Relaxed structures: amorphous Ca0.5Zr0.5O1.09N0.27 on 4H-SiC

The learned potential PET-MAD made the insulator by melting and quenching. DFT then relaxed each cell, the stacks only partly.

A periodic stack with two interfaces, and hydrogen caps where the channel is cut (C120Ca21H24N14O54Si120Zr21), relaxed in r2SCAN:
374
Lattice="9.2284 5.328 0 -9.2284 5.328 0 0 0 46.8871" pbc="T T T"
Si 1.569 2.686 0.023
Si -0.023 5.31 0.045
Si 3.068 5.333 0.037
Si 6.13 5.335 0.014
Si -6.167 5.375 0.005
Si -4.563 7.972 0.023
Si -1.473 8.008 0.023
C -3.08 1.785 0.62
C 0.014 1.786 0.599
C -1.542 4.416 0.632
C 4.61 4.432 0.623
C -4.608 4.484 0.596
C 1.53 4.452 0.64
C 7.693 4.46 0.615
C -3.021 7.105 0.626
C 0.023 7.083 0.644
C 3.114 7.106 0.626
C 1.551 9.739 0.587
C 3.096 1.799 0.655
Si -3.077 1.778 2.509
Si 0.001 1.776 2.502
Si 3.08 1.779 2.524
Si -4.614 4.449 2.499
Si -1.54 4.434 2.519
Si 1.535 4.441 2.525
Si 4.613 4.439 2.515
Si 7.691 4.445 2.507
Si -3.065 7.101 2.513
Si 0.006 7.099 2.519
Si 3.083 7.107 2.51
Si 1.54 9.758 2.491
C -1.538 0.888 3.142
C 1.538 0.888 3.142
C -6.152 3.552 3.142
C -3.076 3.552 3.142
C 0 3.552 3.142
C 3.076 3.552 3.142
C 6.152 3.552 3.142
C -4.614 6.216 3.142
C -1.538 6.216 3.142
C 1.538 6.216 3.142
C 4.614 6.216 3.142
C 0 8.88 3.142
Si -1.538 0.888 5.036
Si 1.538 0.888 5.036
Si -6.152 3.552 5.036
Si -3.076 3.552 5.036
Si 0 3.552 5.036
Si 3.076 3.552 5.036
Si 6.152 3.552 5.036
Si -4.614 6.216 5.036
Si -1.538 6.216 5.036
Si 1.538 6.216 5.036
Si 4.614 6.216 5.036
Si 0 8.88 5.036
C -3.076 1.776 5.666
C 0 1.776 5.666
C 3.076 1.776 5.666
C -7.69 4.44 5.666
C -4.614 4.44 5.666
C -1.538 4.44 5.666
C 1.538 4.44 5.666
C 4.614 4.44 5.666
C 7.69 4.44 5.666
C -3.076 7.104 5.666
C 0 7.104 5.666
C 3.076 7.104 5.666
Si -3.076 1.776 7.554
Si 0 1.776 7.554
Si 3.076 1.776 7.554
Si -7.69 4.44 7.554
Si -4.614 4.44 7.554
Si -1.538 4.44 7.554
Si 1.538 4.44 7.554
Si 4.614 4.44 7.554
Si 7.69 4.44 7.554
Si -3.076 7.104 7.554
Si 0 7.104 7.554
Si 3.076 7.104 7.554
C 0 0 8.178
C -4.614 2.664 8.178
C -1.538 2.664 8.178
C 1.538 2.664 8.178
C 4.614 2.664 8.178
C -6.152 5.328 8.178
C -3.076 5.328 8.178
C 0 5.328 8.178
C 3.076 5.328 8.178
C 6.152 5.328 8.178
C -1.538 7.992 8.178
C 1.538 7.992 8.178
Si 0 0 10.071
Si -4.614 2.664 10.071
Si -1.538 2.664 10.071
Si 1.538 2.664 10.071
Si 4.614 2.664 10.071
Si -6.152 5.328 10.071
Si -3.076 5.328 10.071
Si 0 5.328 10.071
Si 3.076 5.328 10.071
Si 6.152 5.328 10.071
Si -1.538 7.992 10.071
Si 1.538 7.992 10.071
C -3.076 1.776 10.702
C 0 1.776 10.702
C 3.076 1.776 10.702
C -7.69 4.44 10.702
C -4.614 4.44 10.702
C -1.538 4.44 10.702
C 1.538 4.44 10.702
C 4.614 4.44 10.702
C 7.69 4.44 10.702
C -3.076 7.104 10.702
C 0 7.104 10.702
C 3.076 7.104 10.702
H -3.076 1.776 11.772
H 0 1.776 11.772
H 3.076 1.776 11.772
H -7.69 4.44 11.772
H -4.614 4.44 11.772
H -1.538 4.44 11.772
H 1.538 4.44 11.772
H 4.614 4.44 11.772
H 7.69 4.44 11.772
H -3.076 7.104 11.772
H 0 7.104 11.772
H 3.076 7.104 11.772
H -3.076 1.776 15.632
H 0 1.776 15.632
H 3.076 1.776 15.632
H -7.69 4.44 15.632
H -4.614 4.44 15.632
H -1.538 4.44 15.632
H 1.538 4.44 15.632
H 4.614 4.44 15.632
H 7.69 4.44 15.632
H -3.076 7.104 15.632
H 0 7.104 15.632
H 3.076 7.104 15.632
C -3.076 1.776 16.702
C 0 1.776 16.702
C 3.076 1.776 16.702
C -7.69 4.44 16.702
C -4.614 4.44 16.702
C -1.538 4.44 16.702
C 1.538 4.44 16.702
C 4.614 4.44 16.702
C 7.69 4.44 16.702
C -3.076 7.104 16.702
C 0 7.104 16.702
C 3.076 7.104 16.702
Si 0 0 17.333
Si -4.614 2.664 17.333
Si -1.538 2.664 17.333
Si 1.538 2.664 17.333
Si 4.614 2.664 17.333
Si -6.152 5.328 17.333
Si -3.076 5.328 17.333
Si 0 5.328 17.333
Si 3.076 5.328 17.333
Si 6.152 5.328 17.333
Si -1.538 7.992 17.333
Si 1.538 7.992 17.333
C 0 0 19.227
C -4.614 2.664 19.227
C -1.538 2.664 19.227
C 1.538 2.664 19.227
C 4.614 2.664 19.227
C -6.152 5.328 19.227
C -3.076 5.328 19.227
C 0 5.328 19.227
C 3.076 5.328 19.227
C 6.152 5.328 19.227
C -1.538 7.992 19.227
C 1.538 7.992 19.227
Si -3.076 1.776 19.85
Si 0 1.776 19.85
Si 3.076 1.776 19.85
Si -7.69 4.44 19.85
Si -4.614 4.44 19.85
Si -1.538 4.44 19.85
Si 1.538 4.44 19.85
Si 4.614 4.44 19.85
Si 7.69 4.44 19.85
Si -3.076 7.104 19.85
Si 0 7.104 19.85
Si 3.076 7.104 19.85
C -3.076 1.776 21.738
C 0 1.776 21.738
C 3.076 1.776 21.738
C -7.69 4.44 21.738
C -4.614 4.44 21.738
C -1.538 4.44 21.738
C 1.538 4.44 21.738
C 4.614 4.44 21.738
C 7.69 4.44 21.738
C -3.076 7.104 21.738
C 0 7.104 21.738
C 3.076 7.104 21.738
Si -1.538 0.888 22.369
Si 1.538 0.888 22.369
Si -6.152 3.552 22.369
Si -3.076 3.552 22.369
Si 0 3.552 22.369
Si 3.076 3.552 22.369
Si 6.152 3.552 22.369
Si -4.614 6.216 22.369
Si -1.538 6.216 22.369
Si 1.538 6.216 22.369
Si 4.614 6.216 22.369
Si 0 8.88 22.369
C -1.538 0.888 24.262
C 1.538 0.888 24.262
C -6.152 3.552 24.262
C -3.076 3.552 24.262
C 0 3.552 24.262
C 3.076 3.552 24.262
C 6.152 3.552 24.262
C -4.614 6.216 24.262
C -1.538 6.216 24.262
C 1.538 6.216 24.262
C 4.614 6.216 24.262
C 0 8.88 24.262
Si -0.005 1.778 24.84
Si -4.613 4.446 24.915
Si -1.543 4.443 24.897
Si 1.543 4.439 24.901
Si 4.611 4.441 24.89
Si -6.15 7.099 24.883
Si -3.072 7.095 24.907
Si -0.005 7.09 24.942
Si 3.074 7.106 24.921
Si 6.139 7.109 24.895
Si -1.548 9.76 24.863
Si 1.548 9.759 24.854
C -6.175 7.081 26.748
C -0.029 1.764 26.756
C -1.541 4.428 26.778
C 1.544 4.415 26.8
C 4.608 4.429 26.763
C 7.661 4.425 26.807
C -4.628 4.458 26.807
C -3.08 7.092 26.786
C 3.068 7.119 26.816
C 6.127 7.11 26.762
C 1.541 9.748 26.759
C -0.02 7.077 26.865
Si -0.006 10.627 27.017
Si 1.531 2.609 27.382
Si -1.585 2.66 27.382
Si -6.173 5.333 27.423
Si -3.07 5.32 27.43
Si 3.095 5.34 27.37
Si 6.104 5.356 27.414
Si -4.637 7.963 27.379
Si -4.614 2.693 27.484
Si -0.003 5.269 27.457
Si -1.576 7.971 27.511
Si 1.519 7.984 27.523
O 1.413 2.513 29.007
O -1.541 2.654 29.004
O 3.121 5.327 29.042
O 6.089 5.379 29.029
O -4.709 7.888 28.98
O -4.531 2.782 29.08
O 0.051 5.083 29.115
O -2.972 5.274 29.078
O -6.316 5.358 29.063
O -1.679 8.066 29.126
N 1.481 8.19 29.189
Zr 1.975 4.093 30.101
Ca 7.813 6.127 30.266
Ca 5.771 3.632 30.368
Ca -4.669 6.125 30.377
Ca -0.088 7.018 30.367
Zr -1.909 4.113 30.484
Zr -7.316 4.249 30.543
Ca 4.214 6.739 30.609
O 3.337 3.295 31.314
N 0.159 10.137 31.465
O 1.485 5.245 31.641
N -1.158 5.538 31.737
N -0.809 2.624 31.815
O 2.8 8.23 31.847
O 6.089 5.912 31.851
N -3.532 4.121 32.019
O -6.296 5.666 32.153
N -3.641 7.478 32.324
Zr 0.383 0.934 32.914
Zr 0.276 4.275 33.021
Zr 3.591 2.346 33.061
Zr -2.527 2.411 33.144
Zr -2.572 5.867 33.052
Zr -5.387 3.875 33.202
Ca 6.408 4.332 33.423
N 1.456 2.608 33.657
O 4.807 7.487 33.89
O -1.424 0.979 34.096
N -1.521 4.131 34.321
O 4.399 3.772 34.414
O 0.902 5.681 34.577
O -5.092 5.856 34.594
O -1.731 7.137 34.56
Ca 3.251 5.836 34.699
Ca 0.454 8.162 34.679
O -8.486 5.242 34.799
O 2.657 8.717 34.889
Ca -0.114 2.123 35.694
Zr -6.733 5.318 35.736
Ca -3.678 7.415 35.734
Zr -0.809 5.555 35.836
O 2.003 1.669 36.867
N 0.126 7.351 36.899
O 3.31 5.552 37.024
O -0.53 3.952 37.131
O -2.4 6.158 37.099
O -2.854 8.931 37.225
O -6.365 4.517 37.552
Ca 1.626 3.915 37.806
Ca 2.258 7.6 37.811
Zr 4.746 4.504 37.993
Zr -1.332 7.788 38.197
Ca -2.551 4.56 38.489
O 3.624 2.998 38.661
Zr -6.191 6.211 38.769
N -4.434 5.554 39.607
O -1.072 9.144 39.631
O 4.986 5.287 39.687
O -1.459 6.19 39.837
O 1.402 7.402 39.835
O 1.312 4.412 39.963
O -7.699 6.151 39.952
Ca 0.886 9.38 40.835
Ca 3.467 4.002 40.949
Zr 0.404 5.998 40.852
Zr -3.271 6.363 41.014
Ca 6.666 4.723 41.114
Ca 0.673 2.617 41.244
O -3.812 8.172 41.78
O 2.477 2.265 42.492
O 0.552 7.369 42.506
N 0.067 4.734 42.579
N -2.932 5.187 42.593
O 2.895 5.412 42.642
O 6.192 6.458 42.552
O -7.497 4.666 42.926
O -1.311 9.586 42.908
O -0.249 1.828 43.02
Zr -1.454 4.269 43.821
Zr 1.525 1.129 43.923
Ca -4.836 4.584 43.941
Zr 1.338 5.92 43.892
Zr 7.546 6.04 43.936
Ca 4.45 6.498 43.898
Ca -2.808 7.455 43.923
Ca 3.423 3.547 44.001
Zr 0.336 8.878 44.033
N -9.175 5.354 45.133
N 1.545 7.654 45.123
O -1.616 2.625 45.2
O -4.601 2.838 45.239
O -2.917 5.332 45.212
O 6.053 5.412 45.247
O 1.67 2.716 45.264
O -0.114 5.197 45.253
O 2.974 5.307 45.274
O -6.253 5.562 45.256
O -4.429 7.917 45.29
O -1.274 8.068 45.282
Si 1.572 7.922 46.828
Si -1.547 2.65 46.876
Si -4.604 2.709 46.865
Si -9.207 5.33 46.859
Si -3.037 5.338 46.866

A periodic stack with two interfaces, and hydrogen caps where the channel is cut (C120Ca21H24N14O54Si120Zr21), relaxed in r2SCAN:
374
Lattice="9.2284 5.328 0 -9.2284 5.328 0 0 0 47.4209" pbc="T T T"
Si -3.098 5.325 0.015
Si 0.003 5.329 0.013
Si 0.012 0.032 0.115
Si 1.593 2.676 0.061
Si 1.567 7.974 0.074
C -3.047 1.759 0.53
C -4.625 4.444 0.622
C -1.539 4.44 0.601
C 1.539 4.447 0.636
C 4.618 4.43 0.589
C -6.112 7.095 0.611
C -3.041 7.122 0.563
C 3.104 7.093 0.625
C -1.515 9.769 0.649
C 1.54 9.761 0.644
C 0.033 1.806 0.656
C 0.028 7.088 0.652
Si 0.003 1.785 2.534
Si -7.686 4.437 2.526
Si -4.62 4.441 2.504
Si -1.538 4.436 2.507
Si 1.538 4.444 2.518
Si 4.613 4.437 2.494
Si -6.139 7.1 2.507
Si -3.071 7.11 2.489
Si 0.002 7.1 2.526
Si 3.083 7.098 2.512
Si 6.159 7.099 2.475
Si -1.537 9.764 2.523
C -1.538 0.888 3.142
C 1.538 0.888 3.142
C -6.152 3.552 3.142
C -3.076 3.552 3.142
C 0 3.552 3.142
C 3.076 3.552 3.142
C 6.152 3.552 3.142
C -4.614 6.216 3.142
C -1.538 6.216 3.142
C 1.538 6.216 3.142
C 4.614 6.216 3.142
C 0 8.88 3.142
Si -1.538 0.888 5.036
Si 1.538 0.888 5.036
Si -6.152 3.552 5.036
Si -3.076 3.552 5.036
Si 0 3.552 5.036
Si 3.076 3.552 5.036
Si 6.152 3.552 5.036
Si -4.614 6.216 5.036
Si -1.538 6.216 5.036
Si 1.538 6.216 5.036
Si 4.614 6.216 5.036
Si 0 8.88 5.036
C -3.076 1.776 5.666
C 0 1.776 5.666
C 3.076 1.776 5.666
C -7.69 4.44 5.666
C -4.614 4.44 5.666
C -1.538 4.44 5.666
C 1.538 4.44 5.666
C 4.614 4.44 5.666
C 7.69 4.44 5.666
C -3.076 7.104 5.666
C 0 7.104 5.666
C 3.076 7.104 5.666
Si -3.076 1.776 7.554
Si 0 1.776 7.554
Si 3.076 1.776 7.554
Si -7.69 4.44 7.554
Si -4.614 4.44 7.554
Si -1.538 4.44 7.554
Si 1.538 4.44 7.554
Si 4.614 4.44 7.554
Si 7.69 4.44 7.554
Si -3.076 7.104 7.554
Si 0 7.104 7.554
Si 3.076 7.104 7.554
C 0 0 8.178
C -4.614 2.664 8.178
C -1.538 2.664 8.178
C 1.538 2.664 8.178
C 4.614 2.664 8.178
C -6.152 5.328 8.178
C -3.076 5.328 8.178
C 0 5.328 8.178
C 3.076 5.328 8.178
C 6.152 5.328 8.178
C -1.538 7.992 8.178
C 1.538 7.992 8.178
Si 0 0 10.071
Si -4.614 2.664 10.071
Si -1.538 2.664 10.071
Si 1.538 2.664 10.071
Si 4.614 2.664 10.071
Si -6.152 5.328 10.071
Si -3.076 5.328 10.071
Si 0 5.328 10.071
Si 3.076 5.328 10.071
Si 6.152 5.328 10.071
Si -1.538 7.992 10.071
Si 1.538 7.992 10.071
C -3.076 1.776 10.702
C 0 1.776 10.702
C 3.076 1.776 10.702
C -7.69 4.44 10.702
C -4.614 4.44 10.702
C -1.538 4.44 10.702
C 1.538 4.44 10.702
C 4.614 4.44 10.702
C 7.69 4.44 10.702
C -3.076 7.104 10.702
C 0 7.104 10.702
C 3.076 7.104 10.702
H -3.076 1.776 11.772
H 0 1.776 11.772
H 3.076 1.776 11.772
H -7.69 4.44 11.772
H -4.614 4.44 11.772
H -1.538 4.44 11.772
H 1.538 4.44 11.772
H 4.614 4.44 11.772
H 7.69 4.44 11.772
H -3.076 7.104 11.772
H 0 7.104 11.772
H 3.076 7.104 11.772
H -3.076 1.776 15.632
H 0 1.776 15.632
H 3.076 1.776 15.632
H -7.69 4.44 15.632
H -4.614 4.44 15.632
H -1.538 4.44 15.632
H 1.538 4.44 15.632
H 4.614 4.44 15.632
H 7.69 4.44 15.632
H -3.076 7.104 15.632
H 0 7.104 15.632
H 3.076 7.104 15.632
C -3.076 1.776 16.702
C 0 1.776 16.702
C 3.076 1.776 16.702
C -7.69 4.44 16.702
C -4.614 4.44 16.702
C -1.538 4.44 16.702
C 1.538 4.44 16.702
C 4.614 4.44 16.702
C 7.69 4.44 16.702
C -3.076 7.104 16.702
C 0 7.104 16.702
C 3.076 7.104 16.702
Si 0 0 17.333
Si -4.614 2.664 17.333
Si -1.538 2.664 17.333
Si 1.538 2.664 17.333
Si 4.614 2.664 17.333
Si -6.152 5.328 17.333
Si -3.076 5.328 17.333
Si 0 5.328 17.333
Si 3.076 5.328 17.333
Si 6.152 5.328 17.333
Si -1.538 7.992 17.333
Si 1.538 7.992 17.333
C 0 0 19.227
C -4.614 2.664 19.227
C -1.538 2.664 19.227
C 1.538 2.664 19.227
C 4.614 2.664 19.227
C -6.152 5.328 19.227
C -3.076 5.328 19.227
C 0 5.328 19.227
C 3.076 5.328 19.227
C 6.152 5.328 19.227
C -1.538 7.992 19.227
C 1.538 7.992 19.227
Si -3.076 1.776 19.85
Si 0 1.776 19.85
Si 3.076 1.776 19.85
Si -7.69 4.44 19.85
Si -4.614 4.44 19.85
Si -1.538 4.44 19.85
Si 1.538 4.44 19.85
Si 4.614 4.44 19.85
Si 7.69 4.44 19.85
Si -3.076 7.104 19.85
Si 0 7.104 19.85
Si 3.076 7.104 19.85
C -3.076 1.776 21.738
C 0 1.776 21.738
C 3.076 1.776 21.738
C -7.69 4.44 21.738
C -4.614 4.44 21.738
C -1.538 4.44 21.738
C 1.538 4.44 21.738
C 4.614 4.44 21.738
C 7.69 4.44 21.738
C -3.076 7.104 21.738
C 0 7.104 21.738
C 3.076 7.104 21.738
Si -1.538 0.888 22.369
Si 1.538 0.888 22.369
Si -6.152 3.552 22.369
Si -3.076 3.552 22.369
Si 0 3.552 22.369
Si 3.076 3.552 22.369
Si 6.152 3.552 22.369
Si -4.614 6.216 22.369
Si -1.538 6.216 22.369
Si 1.538 6.216 22.369
Si 4.614 6.216 22.369
Si 0 8.88 22.369
C -1.538 0.888 24.262
C 1.538 0.888 24.262
C -6.152 3.552 24.262
C -3.076 3.552 24.262
C 0 3.552 24.262
C 3.076 3.552 24.262
C 6.152 3.552 24.262
C -4.614 6.216 24.262
C -1.538 6.216 24.262
C 1.538 6.216 24.262
C 4.614 6.216 24.262
C 0 8.88 24.262
Si -3.087 1.791 24.9
Si -0.009 1.786 24.855
Si 3.085 1.782 24.904
Si -4.611 4.447 24.894
Si -1.538 4.44 24.911
Si 1.544 4.433 24.911
Si 4.616 4.44 24.918
Si 7.675 4.437 24.858
Si -3.075 7.097 24.925
Si -0.011 7.094 24.918
Si 3.063 7.087 24.902
Si 1.547 9.759 24.865
C -3.117 1.828 26.782
C -0.038 1.775 26.778
C 3.071 1.787 26.79
C -1.53 4.431 26.785
C 1.542 4.401 26.789
C 4.636 4.439 26.821
C -4.631 4.452 26.766
C 7.651 4.452 26.774
C -3.091 7.092 26.818
C -0.049 7.098 26.797
C 3.026 7.066 26.785
C 1.545 9.754 26.824
Si -0.021 10.642 27.021
Si 1.519 2.627 27.434
Si -3.062 5.3 27.439
Si 3.078 5.277 27.435
Si -6.126 5.367 27.416
Si 6.137 5.413 27.439
Si 4.528 8.01 27.37
Si -1.579 2.691 27.466
Si 0.011 5.304 27.463
Si 1.474 7.929 27.451
Si -4.611 7.985 27.468
Si -1.576 8 27.494
O 1.409 2.398 29.035
O 6.19 5.646 29.044
O 4.288 8.089 28.991
O 4.577 2.647 29.111
O -1.534 2.659 29.098
O -3.027 5.189 29.052
O 3.103 5.181 29.103
N 0.189 5.284 29.134
O -6.082 5.367 29.068
N 1.433 7.916 29.176
N -1.639 8.26 29.169
Zr -6.384 3.717 30.24
Ca -0.064 1.41 30.336
Zr 1.615 5.971 30.253
Ca -3.374 2.189 30.357
Ca 5.881 4.06 30.418
Ca 2.831 3.066 30.532
Ca -4.268 6.141 30.509
Ca -1.444 4.89 30.621
Zr -0.282 8.454 30.554
O -8.13 4.707 30.974
O -4.784 3.873 31.499
O -0.202 6.718 31.568
O 2.243 7.614 31.764
O -1.382 9.723 31.832
O -1.075 2.847 32.019
N 1.773 4.641 32.019
O 4.544 3.1 32.124
O -2.878 6.038 32.181
O 4.899 6.275 32.168
N 1.694 1.514 32.542
Zr 0.634 3.266 33.047
Zr -8.279 5.053 33.106
Ca -2.325 8.014 33.236
Zr 3.902 7.979 33.192
Zr 0.973 6.424 33.345
Zr 3.972 4.717 33.402
Ca 6.839 6.394 33.422
Ca -5.387 6.687 33.678
Ca -2.445 4.762 33.917
O -6.554 4.346 33.964
O -3.639 2.881 34.182
N 0.002 4.832 34.343
N 2.877 6.434 34.292
O 0.058 8.031 34.288
O -0.418 0.521 34.412
O 5.752 4.579 34.361
O 3.199 3.34 34.753
O -3.135 6.699 35.01
Ca 1.717 4.685 36
Ca 1.924 8.409 36.03
Ca 5.223 3.106 36.136
Ca -0.994 6.967 36.115
Zr 8.215 5.241 36.373
O -1.931 8.883 36.926
O 1.024 6.574 36.969
N -8.469 4.908 37.249
N -2 1.171 37.631
O 1.719 3.737 38.098
Ca 5.108 7.474 38.105
O 3.003 8.456 38.278
O 4.836 3.005 38.394
Ca -0.026 2.142 38.68
Ca 6.456 4.583 38.943
Ca 2.033 6.163 38.896
Zr -7.606 4.51 38.982
Zr 3.064 2.8 39.216
N -7.146 6.378 39.527
O 4.365 5.954 39.573
O 0.062 9.348 40.433
O 0.662 5.885 40.582
N -0.586 2.98 40.873
O 2.886 3.974 40.854
N 6.699 5.707 41.17
Zr 0.952 4.247 41.641
Zr 4.499 5.523 41.589
Zr -2.324 2.479 41.794
Zr 8.615 5.311 41.823
Ca -0.457 7.317 41.809
O 4.813 7.27 42.412
O 2.614 5.329 43.032
O 4.917 4.092 43.225
O -0.05 5.373 43.174
O -1.262 9.236 43.165
O -1.299 1.589 43.272
O 1.526 2.942 43.339
O -2.796 3.888 43.307
O 1.164 7.888 43.302
O -8.37 5.481 43.396
O -2.534 6.785 43.379
Zr -1.753 5.228 44.332
Zr 3.176 3.722 44.389
Ca -4.951 4.367 44.366
Zr -2.829 8.527 44.422
Zr 0.337 1.799 44.538
Zr 1.479 6.246 44.459
Ca 5.99 6.902 44.595
Zr 0.339 9.171 44.63
O -1.313 2.677 45.71
O 4.656 2.723 45.664
O 6.229 5.052 45.737
O -6.293 5.288 45.746
N 2.933 5.27 45.657
N -1.243 8.128 45.667
O -4.645 2.722 45.763
O 1.697 2.683 45.833
O -3.148 5.3 45.79
O -0.042 5.38 45.762
O 1.557 7.93 45.832
O 0.045 0.171 45.881
Si -4.614 2.677 47.385
Si -1.486 2.673 47.375
Si -6.171 5.32 47.355
Si 3.072 5.322 47.375
Si 6.18 5.264 47.373
Si -4.594 7.988 47.372
Si -1.45 8.01 47.378
